Relaxed structures from a DFT study of these cases:
- solid In(C7H14NOS)3 (C7H14NOS has SMILES CC(C)N(C(=O)[S-])C(C)C); molecular crystal, 2 formula units per primitive cell
- gaseous In(C7H14NOS)3 (C7H14NOS has SMILES CC(C)N(C(=O)[S-])C(C)C); 2 formula units per primitive cell

They can include metastable forms, forms that only their symmetry keeps from distorting, and reference structures, such as a clean host or a free molecule. Many lattices were held, and may come from another functional.

The crystal (In(C7H14NOS)3), relaxed in rev-vdW-DF2 with the lattice free:
{"group": "P-1", "cell": {"a": 10.628, "b": 12.538, "c": 12.727, "alpha": 89.73, "beta": 65.76, "gamma": 66.35}, "sites": [["C", "2i", 0.0519, 0.933, 0.8141], ["C", "2i", 0.055, 0.5442, 0.7174], ["C", "2i", 0.0689, 0.687, 0.2522], ["C", "2i", 0.0744, 0.5844, 0.183], ["C", "2i", 0.0931, 0.5578, 0.8188], ["C", "2i", 0.1182, 0.9934, 0.1529], ["C", "2i", 0.1297, 0.1746, 0.9376], ["C", "2i", 0.1636, 0.0187, 0.246], ["C", "2i", 0.1765, 0.7373, 0.4758], ["C", "2i", 0.1928, 0.452, 0.6115], ["C", "2i", 0.1999, 0.13, 0.0221], ["C", "2i", 0.2008, 0.4193, 0.264], ["C", "2i", 0.2028, 0.5433, 0.057], ["C", "2i", 0.2607, 0.9973, 0.5035], ["C", "2i", 0.3162, 0.9151, 0.9472], ["C", "2i", 0.3483, 0.1418, 0.9912], ["C", "2i", 0.3504, 0.689, 0.4288], ["C", "2i", 0.3818, 0.8804, 0.4177], ["C", "2i", 0.4249, 0.7599, 0.5639], ["C", "2i", 0.4369, 0.6506, 0.295], ["C", "2i", 0.4599, 0.1218, 0.647], ["H", "2i", 0.0108, 0.386, 0.1013], ["H", "2i", 0.0143, 0.1781, 0.9711], ["H", "2i", 0.0189, 0.2904, 0.6559], ["H", "2i", 0.0191, 0.6308, 0.6903], ["H", "2i", 0.0358, 0.3827, 0.8212], ["H", "2i", 0.0387, 0.7658, 0.212], ["H", "2i", 0.0787, 0.9514, 0.8849], ["H", "2i", 0.0881, 0.8367, 0.7953], ["H", "2i", 0.096, 0.0003, 0.3302], ["H", "2i", 0.1165, 0.1848, 0.1101], ["H", "2i", 0.1188, 0.2649, 0.9286], ["H", "2i", 0.1196, 0.763, 0.5723], ["H", "2i", 0.1223, 0.9558, 0.7347], ["H", "2i", 0.1293, 0.8155, 0.4395], ["H", "2i", 0.1426, 0.899, 0.1417], ["H", "2i", 0.1436, 0.1118, 0.2613], ["H", "2i", 0.1465, 0.9981, 0.5428], ["H", "2i", 0.1476, 0.669, 0.4518], ["H", "2i", 0.1499, 0.4716, 0.8403], ["H", "2i", 0.1654, 0.4477, 0.5375], ["H", "2i", 0.1727, 0.599, 0.7937], ["H", "2i", 0.1806, 0.665, 0.2505], ["H", "2i", 0.1858, 0.6171, 0.0091], ["H", "2i", 0.2024, 0.4696, 0.0105], ["H", "2i", 0.2029, 0.1173, 0.8503], ["H", "2i", 0.2301, 0.3627, 0.6333], ["H", "2i", 0.2546, 0.0713, 0.4555], ["H", "2i", 0.2864, 0.962, 0.2186], ["H", "2i", 0.2894, 0.0124, 0.574], ["H", "2i", 0.2903, 0.4748, 0.5826], ["H", "2i", 0.3158, 0.5133, 0.0559], ["H", "2i", 0.3252, 0.236, 0.9931], ["H", "2i", 0.3431, 0.8709, 0.352], ["H", "2i", 0.3802, 0.2034, 0.7144], ["H", "2i", 0.3908, 0.6094, 0.4654], ["H", "2i", 0.392, 0.1112, 0.0561], ["H", "2i", 0.3983, 0.722, 0.2486], ["H", "2i", 0.4127, 0.1182, 0.5855], ["H", "2i", 0.4166, 0.5776, 0.2693], ["H", "2i", 0.4373, 0.0909, 0.9033], ["H", "2i", 0.4387, 0.3814, 0.7357], ["H", "2i", 0.4677, 0.0452, 0.691], ["In", "2i", 0.4861, 0.2632, 0.2545], ["N", "2i", 0.0787, 0.4828, 0.2447], ["N", "2i", 0.2169, 0.0079, 0.037], ["N", "2i", 0.39, 0.7743, 0.473], ["O", "2i", 0.3122, 0.4466, 0.235], ["O", "2i", 0.3949, 0.9299, 0.8453], ["O", "2i", 0.4612, 0.8323, 0.6018], ["S", "2i", 0.214, 0.2912, 0.3279], ["S", "2i", 0.3426, 0.7697, 0.9648], ["S", "2i", 0.4212, 0.6403, 0.6367]]}

A free molecule (21 C, 42 H, 1 In, 3 N, 3 O and 3 S atoms), relaxed in rev-vdW-DF2:
73
pbc="F F F"
H 0.207 -1.04 -4.024
H 0.424 -2.282 -5.29
H 1.793 -1.241 -4.818
H 0.428 -4.342 -2.103
H -0.391 -4.125 -3.672
H -0.623 -2.923 -2.369
H 4.011 -2.956 -4.258
H 4.337 -1.329 -3.596
H 5.401 -2.699 -3.183
H 2.947 -4.367 -0.838
H 4.571 -4.51 -1.56
H 3.135 -4.834 -2.553
H -0.525 -4.304 2.694
H -0.967 -3.705 1.071
H -1.887 -5.046 1.813
H -4.232 -2.091 2.233
H -4.092 -3.724 1.531
H -3.21 -2.356 0.793
H 0.09 -2.789 4.993
H -1.437 -3.669 5.29
H -0.899 -2.417 6.43
H -3.611 -0.583 4.533
H -3.094 -1.11 6.157
H -3.73 -2.302 5.005
H 0.146 5.539 1.826
H 1.789 6.15 1.499
H 1.492 4.391 1.59
H 1.833 5.111 -2.152
H 2.509 4.122 -0.828
H 2.798 5.884 -0.868
H -2.455 5.385 0.747
H -3.182 6.289 -0.609
H -1.623 6.812 0.063
H -0.773 5.005 -3.229
H -0.587 6.578 -2.402
H -2.188 6.058 -2.965
H 1.977 -3.534 -3.871
H 3.918 -2.137 -1.29
H -2.741 -3.574 3.564
H -1.142 -0.659 4.707
H 0.419 6.339 -0.516
H -2.197 4.157 -1.387
O 0.393 -0.893 -1.634
O -1.057 -1.319 1.011
O 0.885 2.61 0.102
S 2.491 -0.665 -0.093
S -0.204 0.395 2.795
S -1.492 1.976 -0.794
C 1.59 -1.308 -1.458
C -1.046 -1.048 2.266
C -0.191 3.09 -0.401
N 2.125 -2.222 -2.296
N -1.67 -1.874 3.134
N -0.307 4.419 -0.613
C 0.907 -1.774 -4.441
C 0.104 -3.595 -2.844
C 4.357 -2.405 -3.369
C 3.535 -4.193 -1.751
C -1.366 -4.096 2.015
C -3.542 -2.794 1.743
C -0.94 -2.688 5.364
C -3.117 -1.391 5.093
C 1.071 5.349 1.261
C 2.061 5.092 -1.076
C -2.233 5.928 -0.184
C -1.245 5.703 -2.522
C 1.304 -2.811 -3.386
C 3.508 -2.712 -2.134
C -2.347 -3.105 2.649
C -1.69 -1.605 4.585
C 0.799 5.341 -0.246
C -1.532 5.011 -1.188
In 0.21 0.407 0.253

A free molecule (21 C, 42 H, 1 In, 3 N, 3 O and 3 S atoms), relaxed in rev-vdW-DF2:
73
pbc="F F F"
H -3.091 0.385 1.351
H -4.877 0.458 1.403
H -3.94 1.892 0.904
H -4.21 -1.516 -1.772
H -5.021 -1.582 -0.186
H -3.239 -1.675 -0.282
H -5.03 2.846 -1.485
H -3.416 3.584 -1.274
H -4.295 3.766 -2.815
H -5.227 0.759 -3.163
H -3.732 0.206 -3.97
H -4.474 1.765 -4.417
H 1.65 -3.202 -4.406
H 0.531 -3.244 -3.016
H 1.018 -4.763 -3.822
H 3.086 -4.815 -0.639
H 1.871 -5.723 -1.577
H 1.404 -4.223 -0.727
H 4.021 -1.705 -4.668
H 4.447 -3.44 -4.626
H 5.725 -2.211 -4.521
H 5.463 -3.316 -0.913
H 6.579 -3.167 -2.296
H 5.341 -4.439 -2.297
H 1.092 5.175 3.252
H 1.544 3.97 2.012
H 2.24 3.871 3.654
H -1.963 2.921 3.119
H -1.012 3.418 1.691
H -1.42 4.612 2.957
H 2.523 1.568 5.278
H 1.548 0.974 6.648
H 1.314 2.63 6.054
H -1.659 0.606 4.677
H -1.279 2.04 5.674
H -0.935 0.412 6.295
H -5 0.719 -1.022
H -2.463 2.113 -3.022
H 3.332 -4.481 -3.092
H 4.851 -1.399 -2.355
H -0.025 3.456 4.591
H 0.74 0.025 4.513
O -1.387 -0.148 -0.224
O 1.304 -1.873 -1.211
O 0.717 1.849 1.229
S -0.397 1.376 -2.101
S 3.243 -0.105 -1.196
S 0.997 -0.556 2.224
C -1.698 0.645 -1.183
C 2.516 -1.656 -1.578
C 0.716 1.169 2.321
N -2.997 0.902 -1.447
N 3.196 -2.616 -2.242
N 0.482 1.794 3.495
C -3.982 0.793 0.855
C -4.132 -1.21 -0.718
C -4.077 3.072 -1.989
C -4.26 1.087 -3.577
C 1.363 -3.766 -3.507
C 2.206 -4.713 -1.293
C 4.694 -2.448 -4.216
C 5.542 -3.396 -2.007
C 1.333 4.114 3.08
C -1.139 3.563 2.772
C 1.525 1.596 5.74
C -0.936 1.033 5.387
C -4.067 0.315 -0.598
C -3.404 1.812 -2.536
C 2.553 -3.919 -2.555
C 4.588 -2.414 -2.69
C 0.156 3.244 3.526
C 0.467 1.058 4.775
In 0.866 0.128 -0.246
